Relaxed structures from a DFT study of gaseous YI3; name: yttrium triiodide

They can include metastable forms and fragments. An ion may have rearranged or come apart. Learned potentials proposed many of the starting structures.

The neutral form of YI3 (3 I and 1 Y atoms, singlet), relaxed in ωB97X-D3(BJ):
4
pbc="F F F"
Y -0.002 -0.001 -0.002
I 1.312 -1.618 -1.804
I 0.048 2.736 -0.314
I -1.359 -1.118 2.12

The cation of YI3 (3 I and 1 Y atoms, charge +1, doublet), relaxed in ωB97X-D3(BJ):
4
pbc="F F F"
Y -0.549 -0.287 -0.766
I 1.642 -1.587 -1.595
I -0.074 2.23 0.367
I -1.019 -0.356 1.995

The anion of YI3 (3 I and 1 Y atoms, charge -1, doublet), relaxed in ωB97X-D3(BJ):
4
pbc="F F F"
Y 0.009 -0.001 0.007
I 1.344 -1.678 -1.863
I 0.048 2.822 -0.341
I -1.401 -1.143 2.197
